Relaxed crystal structures

ZrPtIn (F-43m), relaxed in r2SCAN:
{"group": "F-43m", "cell": {"a": 6.411}, "sites": [["Zr", "4a", 0, 0, 0], ["In", "4b", 0.5, 0.5, 0.5], ["Pt", "4c", 0.25, 0.25, 0.25]]}

ZrPtIn (P-62c), relaxed in r2SCAN:
{"group": "P-62c", "cell": {"a": 7.458, "c": 7.288}, "sites": [["Zr", "6h", 0.0191, 0.4088, 0.25], ["Pt", "2b", 0, 0, 0.25], ["Pt", "4f", "1/3", "2/3", 0.5364], ["In", "6g", 0.7309, 0, 0]]}

Zr3Pt3In2Sb (Imm2), relaxed in r2SCAN:
{"group": "Imm2", "cell": {"a": 4.449, "b": 13.688, "c": 6.433}, "sites": [["Sb", "2a", 0, 0, 0], ["In", "4d", 0, 0.3346, -0.0025], ["Zr", "2a", 0, 0, 0.4982], ["Zr", "4d", 0, 0.3295, 0.4881], ["Pt", "2b", 0, 0.5, 0.2489], ["Pt", "4d", 0, 0.1658, 0.2403]]}

Zr4Pt4In3Te (P-43m), relaxed in r2SCAN:
{"group": "P-43m", "cell": {"a": 6.397}, "sites": [["Te", "1a", 0, 0, 0], ["In", "3c", 0, 0.5, 0.5], ["Zr", "1b", 0.5, 0.5, 0.5], ["Zr", "3d", 0.5, 0, 0], ["Pt", "4e", 0.2476, 0.2476, 0.2476]]}

Hf3Pt3In2Sb (Imm2), relaxed in r2SCAN:
{"group": "Imm2", "cell": {"a": 4.44, "b": 13.594, "c": 6.392}, "sites": [["Sb", "2a", 0, 0, 0], ["In", "4d", 0, 0.3348, -0.0032], ["Hf", "2a", 0, 0, 0.4981], ["Hf", "4d", 0, 0.3289, 0.489], ["Pt", "2b", 0, 0.5, 0.25], ["Pt", "4d", 0, 0.1659, 0.2403]]}

Hf5TaPt6In4Sb2 (C2), relaxed in r2SCAN:
{"group": "C2", "cell": {"a": 14.209, "b": 6.356, "c": 8.886, "beta": 108.24}, "sites": [["Sb", "2a", 0, 0, 0], ["Sb", "2b", 0, -0.0068, 0.5], ["Ta", "2a", 0, 0.5004, 0], ["Hf", "2b", 0, 0.496, 0.5], ["In", "4c", 0.3331, 0.9981, 0.167], ["In", "4c", 0.3351, 0.9947, 0.6675], ["Hf", "4c", 0.3286, 0.4909, 0.1641], ["Hf", "4c", 0.3286, 0.4896, 0.6645], ["Pt", "4c", 0.4996, 0.2459, 0.2444], ["Pt", "4c", 0.1617, 0.2469, 0.08], ["Pt", "4c", 0.1653, 0.2393, 0.5832]]}

Hf4Nb2Pt6In4SnSb (C2), relaxed in r2SCAN:
{"group": "C2", "cell": {"a": 14.183, "b": 6.355, "c": 8.824, "beta": 108.13}, "sites": [["Sb", "2a", 0, -0.0032, 0], ["Sn", "2b", 0, -0.001, 0.5], ["Nb", "2a", 0, 0.4989, 0], ["Nb", "2b", 0, 0.5017, 0.5], ["In", "4c", 0.3335, 1.0028, 0.1669], ["In", "4c", 0.3343, 1.004, 0.667], ["Hf", "4c", 0.3294, 0.495, 0.1666], ["Hf", "4c", 0.3306, 0.4965, 0.6635], ["Pt", "4c", 0.4995, 0.2477, 0.2487], ["Pt", "4c", 0.162, 0.2481, 0.0811], ["Pt", "4c", 0.1631, 0.2497, 0.5814]]}

Hf3Pt3In2Sb (Imm2), relaxed in PBEsol:
{"group": "Imm2", "cell": {"a": 4.414, "b": 13.518, "c": 6.356}, "sites": [["Sb", "2a", 0, 0, 0], ["In", "4d", 0, 0.3348, -0.0024], ["Hf", "2a", 0, 0, 0.4981], ["Hf", "4d", 0, 0.3291, 0.4897], ["Pt", "2b", 0, 0.5, 0.2507], ["Pt", "4d", 0, 0.1657, 0.2408]]}

Hf4Nb2Pt6In4SnSb (C2), relaxed in r2SCAN:
{"group": "C2", "cell": {"a": 14.137, "b": 6.31, "c": 8.931, "beta": 108.36}, "sites": [["Sb", "2a", 0, -0.0022, 0], ["Sn", "2b", 0, 0.005, 0.5], ["Hf", "2a", 0, 0.4983, 0], ["Hf", "2b", 0, 0.5028, 0.5], ["In", "4c", 0.3357, 0.9939, 0.1683], ["In", "4c", 0.3342, 0.9976, 0.6666], ["Hf", "4c", 0.33, 0.4946, 0.166], ["Nb", "4c", 0.3297, 0.495, 0.663], ["Pt", "4c", 0.5022, 0.2563, 0.2513], ["Pt", "4c", 0.1659, 0.2395, 0.087], ["Pt", "4c", 0.1684, 0.2455, 0.5806]]}

Hf4Nb2Pt6In4SnSb (C2), relaxed in r2SCAN:
{"group": "C2", "cell": {"a": 12.788, "b": 7.392, "c": 7.21, "beta": 90.23}, "sites": [["Nb", "4c", 0.0085, 0.987, 0.2566], ["Hf", "4c", 0.1887, 0.3758, 0.2495], ["Hf", "4c", 0.212, 0.4266, 0.7493], ["Sb", "2a", 0, 0.2947, 0], ["Sn", "2b", 0, 0.3106, 0.5], ["Pt", "4c", 0.0028, 0.5811, 0.7526], ["Pt", "4c", 0.175, 0.1024, 0.5458], ["Pt", "4c", 0.1782, 0.1024, 0.9503], ["In", "4c", 0.1273, 0.7472, 0.0011], ["In", "4c", 0.1281, 0.7409, 0.4995]]}
